Relaxed surfaces of GeInHf2Te2 (P63/mmc)

Miller indices refer to the conventional cell with roughly a = 3.9 Å, c = 25.8 Å. A slab's termination, or an adsorbate's site, needn't be the most stable one. Unless it was free, the lattice is the bulk crystal's, which may come from another functional.

A (0001) slab (4 Ge, 8 Hf, 4 In and 8 Te atoms), relaxed in r2SCAN+rVV10:
24
Lattice="3.8433 0 0 0 6.6568 0 0 0 41.2939" pbc="T T F"
In 1.922 0.706 9.379
Te 0 1.882 11.522
Te 1.922 5.14 11.487
Hf 1.922 0.7 13.365
Hf 0 4.107 13.37
Ge 1.922 2.951 14.817
Ge 0 6.293 14.86
Hf 0 1.862 16.303
Hf 1.922 5.161 16.307
Te 1.922 0.74 18.168
Te 0 4.067 18.183
In 1.922 2.953 20.648
In 0 6.281 20.646
Te 1.922 0.738 23.111
Te 0 4.069 23.126
Hf 0 1.832 24.986
Hf 1.922 5.19 24.991
Ge 1.922 2.964 26.434
Ge 0 6.28 26.477
Hf 1.922 0.779 27.924
Hf 0 4.028 27.928
Te 0 1.812 29.807
Te 1.922 5.21 29.772
In 0 4.035 31.914

A (0001) slab (8 Ge, 16 Hf, 8 In and 16 Te atoms), relaxed in r2SCAN+rVV10:
48
Lattice="3.8433 0 0 0 6.6568 0 0 0 67.5878" pbc="T T F"
In 1.922 0.892 10.893
Te 0 2.069 13.036
Te 1.922 5.328 13.002
Hf 1.922 0.887 14.879
Hf 0 4.295 14.884
Ge 1.922 3.138 16.33
Ge 0 6.48 16.374
Hf 0 2.049 17.815
Hf 1.922 5.346 17.821
Te 1.922 0.925 19.679
Te 0 4.253 19.698
In 1.922 3.132 22.165
In 0 6.486 22.157
Te 1.922 0.924 24.644
Te 0 4.255 24.639
Hf 0 2.035 26.51
Hf 1.922 5.361 26.51
Ge 1.922 3.145 27.98
Ge 0 6.474 27.978
Hf 1.922 0.927 29.448
Hf 0 4.257 29.448
Te 0 2.036 31.317
Te 1.922 5.364 31.317
In 1.922 3.151 33.794
In 0 6.479 33.794
Te 0 2.036 36.27
Te 1.922 5.364 36.271
Hf 1.922 0.928 38.14
Hf 0 4.256 38.14
Ge 1.922 3.145 39.609
Ge 0 6.473 39.608
Hf 0 2.033 41.077
Hf 1.922 5.364 41.078
Te 1.922 0.927 42.949
Te 0 4.253 42.944
In 1.922 3.157 45.431
In 0 6.46 45.423
Te 1.922 0.925 47.89
Te 0 4.254 47.909
Hf 0 2.018 49.767
Hf 1.922 5.378 49.772
Ge 1.922 3.151 51.213
Ge 0 6.467 51.258
Hf 1.922 0.967 52.704
Hf 0 4.215 52.708
Te 0 1.999 54.586
Te 1.922 5.397 54.552
In 0 4.22 56.695

A (10-11) slab (8 Ge, 16 Hf, 8 In and 16 Te atoms), relaxed in r2SCAN+rVV10 with the first 27 atoms held:
48
Lattice="3.8433 0 0 1.9216 26.5037 0 0 0 31.3672" pbc="T T F"
Hf 3.843 13.984 12.225
Ge 1.922 25.668 12.585
Hf 1.922 10.848 12.946
Hf 3.843 24.03 13.496
Te 1.922 15.65 13.554
In 1.922 18.868 13.961
Te 1.922 2.328 14.104
Ge 3.843 12.207 14.236
Te 1.922 22.086 14.368
In 1.922 5.546 14.511
Te 1.922 8.764 14.919
Hf 3.843 0.384 14.976
Hf 1.922 13.566 15.527
Ge 3.843 25.25 15.887
Hf 3.843 10.43 16.248
Hf 1.922 23.612 16.798
Te 3.843 15.232 16.856
In 3.843 18.45 17.263
Te 3.843 1.91 17.406
Ge 1.922 11.789 17.538
Te 3.843 21.668 17.67
In 3.843 5.128 17.813
Te 3.843 8.346 18.221
Hf 3.843 26.469 18.278
Hf 3.843 13.148 18.829
Ge 1.922 24.832 19.189
Hf 1.922 10.012 19.55
Te 1.922 3.154 7.312
Te 1.922 10.461 7.832
Hf 3.843 1.456 8.619
Ge 3.843 26.171 9.118
In 1.922 5.175 9.583
Hf 3.843 11.308 9.653
Hf 1.922 24.639 10.244
Ge 1.922 12.798 10.834
Te 3.843 22.603 10.866
Te 3.843 2.859 10.99
Te 3.843 9.204 11.501
Hf 1.922 0.774 11.72
In 3.843 6.096 12.096
In 1.922 19.219 19.578
Hf 3.843 23.169 19.954
Te 1.922 14.943 20.17
Ge 3.843 11.209 20.961
Te 1.922 21.588 21.403
Hf 1.922 12.764 21.937
In 3.843 16.316 22.298
Te 3.843 13.747 23.83

A (10-11) slab (12 Ge, 24 Hf, 12 In and 24 Te atoms), relaxed in r2SCAN+rVV10 with the first 27 atoms held:
72
Lattice="3.8433 0 0 1.9216 26.5037 0 0 0 37.9712" pbc="T T F"
Hf 1.922 13.566 15.527
Ge 3.843 25.25 15.887
Hf 3.843 10.43 16.248
Hf 1.922 23.612 16.798
Te 3.843 15.232 16.856
In 3.843 18.45 17.263
Te 3.843 1.91 17.406
Ge 1.922 11.789 17.538
Te 3.843 21.668 17.67
In 3.843 5.128 17.813
Te 3.843 8.346 18.221
Hf 3.843 26.469 18.278
Hf 3.843 13.148 18.829
Ge 1.922 24.832 19.189
Hf 1.922 10.012 19.55
Hf 3.843 23.194 20.1
Te 1.922 14.814 20.158
In 1.922 18.032 20.565
Te 1.922 1.492 20.708
Ge 3.843 11.371 20.84
Te 1.922 21.25 20.972
In 1.922 4.71 21.115
Te 1.922 7.928 21.523
Hf 1.922 26.051 21.58
Hf 1.922 12.73 22.131
Ge 3.843 24.414 22.491
Hf 3.843 9.594 22.852
Te 1.922 3.163 7.178
Te 1.922 10.522 7.796
Hf 3.843 1.62 8.647
Ge 3.843 26.365 9.168
In 1.922 5.147 9.454
Hf 3.843 11.307 9.645
Hf 1.922 24.835 10.251
Ge 1.922 12.785 10.84
Te 3.843 22.778 10.779
Te 3.843 3.091 11.011
Te 3.843 9.186 11.467
Hf 1.922 0.945 11.754
Hf 3.843 13.89 12.293
Ge 1.922 25.811 12.628
In 3.843 6.132 12.921
Hf 1.922 10.862 12.884
Te 1.922 15.716 13.417
Hf 3.843 24.089 13.432
Te 1.922 2.407 14.192
Ge 3.843 12.18 14.234
Te 1.922 22.118 14.273
In 1.922 18.752 14.844
Te 1.922 8.773 14.856
Hf 3.843 0.402 15.028
In 1.922 5.402 15.338
In 3.843 17.488 23.078
Hf 1.922 22.796 23.363
Te 3.843 14.386 23.519
In 3.843 4.367 23.551
Ge 1.922 10.978 24.11
Te 3.843 20.726 24.108
Te 3.843 0.983 24.229
Hf 3.843 25.431 24.85
Te 3.843 7.457 24.959
Hf 3.843 12.254 25.439
In 1.922 18.301 25.567
Ge 1.922 23.915 25.971
Hf 1.922 9.292 26.055
Hf 3.843 22.125 26.473
Te 1.922 14.076 26.801
Ge 3.843 10.391 27.544
Te 1.922 20.415 27.769
Hf 1.922 11.906 28.564
In 3.843 15.416 28.95
Te 3.843 12.84 30.477

A (0001) slab (2 Ge, 4 Hf, 2 In and 4 Te atoms), relaxed in r2SCAN+rVV10 with the first 7 atoms held:
12
Lattice="3.8433 0 0 -1.9216 3.3284 0 0 0 38.0504" pbc="T T F"
Hf 1.922 1.109 12.563
Ge 0 0 14.073
Hf 0 2.219 15.584
Te 1.922 1.109 17.403
In 1.922 1.109 20.647
Te 1.922 1.109 23.89
Hf 0 2.219 25.71
In 0 2.219 7.682
Te 0 2.219 10.735
Ge 0 0 27.23
Hf 1.922 1.109 28.777
Te 0 2.219 30.588

A (20-23) slab (14 Ge, 28 Hf, 14 In and 28 Te atoms), relaxed in r2SCAN+rVV10 with the first 54 atoms held:
84
Lattice="3.8433 0 0 1.9216 53.5274 0 0 0 31.0172" pbc="T T F"
In 1.922 32.084 11.8
Hf 3.843 26.902 11.945
Ge 3.843 38.749 11.936
Hf 3.843 50.595 11.927
Hf 1.922 10.398 12.199
Te 1.922 35.27 12.405
Te 1.922 48.6 12.677
Te 1.922 1.823 12.83
Ge 1.922 25.211 12.754
Te 1.922 15.153 13.102
Hf 1.922 40.025 13.308
In 1.922 5.009 13.435
Ge 3.843 11.674 13.571
Hf 3.843 23.521 13.562
Hf 1.922 53.355 13.58
In 1.922 18.339 13.707
Hf 3.843 36.851 13.834
Te 1.922 8.196 14.04
Te 1.922 21.526 14.312
Ge 3.843 51.665 14.389
Te 3.843 28.276 14.465
Te 3.843 41.606 14.737
Hf 1.922 12.951 14.943
In 3.843 31.463 15.07
Hf 1.922 26.281 15.215
Ge 1.922 38.128 15.206
Hf 1.922 49.974 15.197
In 3.843 44.793 15.342
Hf 3.843 9.777 15.469
Te 3.843 34.649 15.675
Te 3.843 47.979 15.947
Ge 3.843 24.591 16.024
Te 3.843 1.202 16.1
Te 3.843 14.532 16.372
Hf 3.843 39.404 16.578
In 3.843 4.388 16.705
Ge 1.922 11.054 16.841
Hf 1.922 22.9 16.832
Hf 3.843 52.735 16.85
In 3.843 17.719 16.977
Hf 1.922 36.23 17.104
Te 3.843 7.575 17.31
Te 3.843 20.905 17.582
Te 1.922 27.655 17.735
Ge 1.922 51.044 17.659
Te 1.922 40.985 18.007
Hf 3.843 12.33 18.213
In 1.922 30.842 18.34
Hf 3.843 25.66 18.485
Ge 3.843 37.507 18.476
Hf 3.843 49.353 18.467
In 1.922 44.172 18.612
Hf 1.922 9.156 18.739
Te 1.922 47.358 19.217
Te 1.922 10.462 7.079
Te 3.843 29.195 7.433
Hf 1.922 27.556 8.826
Te 3.843 36.63 8.763
Hf 3.843 11.043 8.999
Te 3.843 2.121 9.135
Ge 3.843 25.794 9.317
In 3.843 31.311 9.488
Ge 1.922 12.463 10.263
Hf 1.922 24.244 10.388
Hf 1.922 0.416 10.457
Hf 1.922 37.401 10.623
Te 3.843 8.818 10.675
Te 3.843 22.185 10.891
Ge 1.922 52.168 10.929
In 3.843 4.253 11.163
Te 1.922 28.944 11.217
Hf 3.843 13.479 11.76
In 1.922 18.412 19.308
Ge 1.922 24.101 19.508
Te 1.922 14.034 19.671
Hf 1.922 38.837 19.707
Hf 3.843 22.315 19.956
Ge 3.843 10.262 20.218
In 3.843 42.557 20.382
Hf 1.922 11.744 21.293
Te 1.922 20.622 21.286
Te 3.843 39.867 21.594
In 3.843 15.247 21.893
Te 3.843 12.592 23.253

A (20-21) slab (14 Ge, 28 Hf, 14 In and 28 Te atoms), relaxed in r2SCAN+rVV10 with the first 49 atoms held:
84
Lattice="3.8433 0 0 1.9216 52.6931 0 0 0 30.4295" pbc="T T F"
Hf 3.843 24.454 11.972
Hf 1.922 11.263 12.249
Te 3.843 29.284 12.278
In 3.843 32.521 12.483
Te 1.922 16.094 12.555
Ge 1.922 52.273 12.621
Te 3.843 35.759 12.687
In 1.922 19.331 12.759
Te 1.922 22.568 12.964
Hf 3.843 40.589 12.993
Hf 1.922 27.398 13.27
Ge 3.843 12.7 13.451
Hf 3.843 50.695 13.633
Te 1.922 2.833 13.939
Hf 1.922 37.504 13.91
In 1.922 6.07 14.143
Te 1.922 42.335 14.215
Te 1.922 9.307 14.348
Ge 3.843 25.821 14.282
In 1.922 45.572 14.42
Te 1.922 48.809 14.625
Hf 1.922 14.137 14.654
Hf 3.843 0.947 14.931
Ge 3.843 38.942 15.112
Hf 1.922 24.244 15.294
Hf 3.843 11.053 15.571
Te 1.922 29.074 15.599
In 1.922 32.311 15.804
Te 3.843 15.883 15.876
Ge 3.843 52.062 15.943
Te 1.922 35.548 16.009
In 3.843 19.12 16.081
Te 3.843 22.357 16.286
Hf 1.922 40.379 16.315
Hf 3.843 27.188 16.592
Ge 1.922 12.49 16.773
Hf 1.922 50.485 16.955
Hf 3.843 37.294 17.231
Te 3.843 2.622 17.26
In 3.843 5.86 17.465
Te 3.843 42.125 17.537
Ge 1.922 25.611 17.604
Te 3.843 9.097 17.67
In 3.843 45.362 17.742
Te 3.843 48.599 17.947
Hf 3.843 13.927 17.976
Hf 1.922 0.736 18.253
Ge 1.922 38.731 18.434
Hf 3.843 24.033 18.615
Te 1.922 10.311 7.309
Te 1.922 29.084 8.552
Te 1.922 36.722 8.926
In 1.922 7.856 9.013
Hf 3.843 11.418 9.136
Ge 1.922 13.023 10.024
Hf 3.843 27.581 10.101
Te 3.843 2.685 10.218
In 1.922 31.418 10.339
Hf 3.843 37.708 10.674
Ge 1.922 25.875 10.767
Te 3.843 9.365 11.042
Hf 3.843 14.238 11.433
Ge 1.922 39.31 11.703
Hf 1.922 1.189 11.757
In 3.843 5.157 11.888
In 1.922 18.71 18.508
Hf 1.922 10.939 18.797
Te 3.843 28.763 19.14
Te 1.922 15.672 19.302
Te 1.922 22.001 19.45
Ge 1.922 52.017 19.454
Hf 3.843 40.233 19.576
Hf 1.922 26.769 19.884
In 1.922 46.466 19.877
Hf 3.843 50.311 20.116
Ge 3.843 12.145 20.184
In 3.843 19.752 20.992
Ge 3.843 25.313 21.121
Hf 1.922 13.695 21.279
Te 1.922 41.217 21.325
Hf 1.922 23.554 21.729
Te 1.922 48.796 21.658
Te 3.843 14.667 23.045
Te 3.843 21.931 23.128

A (10-10) slab (8 Ge, 16 Hf, 8 In and 16 Te atoms), relaxed in r2SCAN+rVV10 with the first 24 atoms held:
48
Lattice="3.8433 0 0 0 26.2939 0 0 0 29.423" pbc="T T F"
Hf 1.922 1.51 11.938
Hf 1.922 11.637 11.938
Te 1.922 16.477 11.938
In 1.922 19.72 11.938
Te 1.922 22.964 11.938
Ge 0 0 13.047
Ge 0 13.147 13.047
Te 1.922 3.33 14.157
In 1.922 6.573 14.157
Te 1.922 9.817 14.157
Hf 1.922 14.657 14.157
Hf 1.922 24.784 14.157
Hf 0 1.51 15.266
Hf 0 11.637 15.266
Te 0 16.477 15.266
In 0 19.72 15.266
Te 0 22.964 15.266
Ge 1.922 0 16.376
Ge 1.922 13.147 16.376
Te 0 3.33 17.485
In 0 6.573 17.485
Te 0 9.817 17.485
Hf 0 14.657 17.485
Hf 0 24.784 17.485
Te 1.922 3.282 7.374
Te 1.922 9.865 7.374
Hf 0 1.723 8.758
Hf 0 11.424 8.758
In 1.922 6.573 8.987
Ge 1.922 13.167 9.559
Ge 1.922 26.274 9.559
Te 0 3.426 10.923
Te 0 9.721 10.923
Hf 0 14.529 10.904
Hf 0 24.912 10.904
In 0 6.573 11.684
In 1.922 19.72 17.739
Hf 1.922 1.382 18.519
Hf 1.922 11.765 18.519
Te 1.922 16.573 18.5
Te 1.922 22.868 18.5
Ge 0 0.02 19.864
Ge 0 13.127 19.864
In 0 19.72 20.436
Hf 1.922 14.87 20.665
Hf 1.922 24.571 20.665
Te 0 16.429 22.049
Te 0 23.012 22.049
